Relaxed structures: F-43m GaAs(110) on Fd-3m MgAl2O4(110)

2 cells of GaAs(110) on 1 of MgAl2O4(110), with [001] along [1-10]; the film is strained by +0.9% and +0.9% in the plane and −0.4% along its normal. The learned potential PET-MAD placed the film on the substrate, for up to three pairs of terminations. DFT then relaxed up to 6 Å on each side of the interface, with the rest of the substrate held and the rest of the film rigid, and the same atoms of each slab alone.

The strained slab of F-43m GaAs(110) alone (24 As and 24 Ga atoms), relaxed in r2SCAN+rVV10:
48
Lattice="5.7005 0 0 0 8.0617 0 0 0 35.84" pbc="T T F"
As 0.542 2.977 6.75
As 0.541 7.008 6.751
Ga 1.729 0.962 7.413
Ga 1.729 4.993 7.413
Ga 5 2.981 8.887
Ga 5 7.013 8.887
As 3.58 0.966 8.976
As 3.581 4.997 8.977
As 0.699 2.985 10.941
As 0.7 7.016 10.941
Ga 2.126 0.969 10.97
Ga 2.126 5 10.97
As 3.572 0.969 12.944
Ga 4.988 2.984 12.944
As 3.572 5 12.944
Ga 4.988 7.015 12.944
Ga 2.137 0.969 14.935
As 0.722 2.985 14.934
Ga 2.137 5 14.935
As 0.722 7.016 14.934
As 3.572 0.969 16.924
Ga 4.988 2.984 16.924
As 3.572 5 16.924
Ga 4.988 7.015 16.924
Ga 2.137 0.969 18.914
As 0.722 2.985 18.914
Ga 2.137 5 18.914
As 0.722 7.016 18.914
As 3.572 0.969 20.904
Ga 4.988 2.984 20.904
As 3.572 5 20.904
Ga 4.988 7.015 20.904
Ga 2.137 0.969 22.894
As 0.722 2.985 22.894
Ga 2.137 5 22.894
As 0.722 7.016 22.894
As 3.547 0.969 24.898
Ga 4.973 2.984 24.868
As 3.547 5 24.898
Ga 4.973 7.015 24.868
As 0.732 2.981 26.86
As 0.732 7.012 26.86
Ga 2.151 0.966 26.953
Ga 2.151 4.997 26.953
Ga 4.583 2.978 28.425
Ga 4.583 7.009 28.425
As 3.395 0.962 29.09
As 3.395 4.992 29.09
